Relaxed structures: Fm-3m TiC(100) on P42/ncm AuI(001)

2 cells of TiC(100) on 1 of AuI(001), with [010] along [100]; the film is strained by −1.1% and −1.1% in the plane and +0.7% along its normal. The learned potential PET-MAD placed the film on the substrate, for up to three pairs of terminations. DFT then relaxed up to 6 Å on each side of the interface, with the rest of the substrate held and the rest of the film rigid, and the same atoms of each slab alone.

The interface (6 Au, 12 C, 6 I and 12 Ti atoms), relaxed in r2SCAN+rVV10:
36
Lattice="4.2777 0 0 0 4.2777 0 0 0 46.08" pbc="T T F"
I 0 2.143 6.928
Au 1.066 1.072 9.092
Au 3.212 3.21 9.094
I 2.139 0 11.254
I 0 2.139 13.961
Au 3.208 1.069 16.107
Au 1.069 3.208 16.107
I 2.139 0 18.253
I 0.034 2.162 20.945
Au 1.192 1.167 23.09
Au 3.319 3.318 23.09
I 2.446 0.293 25.241
C 1.696 1.686 28.288
C 3.842 3.817 28.287
Ti 3.839 1.683 28.375
Ti 1.697 3.818 28.364
Ti 1.701 1.683 30.482
C 3.839 1.683 30.459
C 1.701 3.822 30.459
Ti 3.839 3.822 30.482
C 1.702 1.684 32.629
Ti 3.841 1.684 32.639
Ti 1.701 3.822 32.638
C 3.841 3.822 32.629
Ti 1.702 1.685 34.802
C 3.841 1.683 34.811
C 1.702 3.822 34.811
Ti 3.84 3.823 34.802
C 1.701 1.683 36.975
Ti 3.84 1.684 36.957
Ti 1.701 3.823 36.957
C 3.84 3.822 36.975
Ti 1.702 1.683 39.058
Ti 3.841 3.822 39.058
C 3.841 1.684 39.163
C 1.702 3.823 39.163

The slab of P42/ncm AuI(001) alone (6 Au and 6 I atoms), relaxed in r2SCAN+rVV10:
12
Lattice="4.2777 0 0 0 4.2777 0 0 0 32" pbc="T T F"
I 0 2.143 6.822
Au 1.066 1.072 8.986
Au 3.212 3.21 8.988
I 2.139 0 11.148
I 0 2.139 13.855
Au 3.208 1.069 16.001
Au 1.069 3.208 16.001
I 2.139 0 18.147
I 0.003 2.133 20.867
Au 1.075 1.061 23.011
Au 3.208 3.206 23.011
I 2.141 4.271 25.165

The strained slab of Fm-3m TiC(100) alone (12 C and 12 Ti atoms), relaxed in r2SCAN+rVV10:
24
Lattice="4.2777 0 0 0 4.2777 0 0 0 24" pbc="T T F"
C 1.723 1.704 6.559
C 3.862 3.842 6.559
Ti 3.862 1.704 6.654
Ti 1.723 3.843 6.654
C 3.862 1.704 8.74
C 1.723 3.842 8.74
Ti 1.723 1.704 8.764
Ti 3.862 3.842 8.764
C 1.723 1.703 10.907
Ti 3.862 1.703 10.922
Ti 1.723 3.842 10.922
C 3.862 3.842 10.907
Ti 1.723 1.704 13.083
C 3.862 1.703 13.092
C 1.724 3.841 13.092
Ti 3.862 3.843 13.083
Ti 3.861 1.704 15.238
Ti 1.723 3.842 15.238
C 1.722 1.703 15.256
C 3.861 3.842 15.256
Ti 1.723 1.703 17.339
Ti 3.862 3.841 17.339
C 3.862 1.703 17.444
C 1.723 3.842 17.444
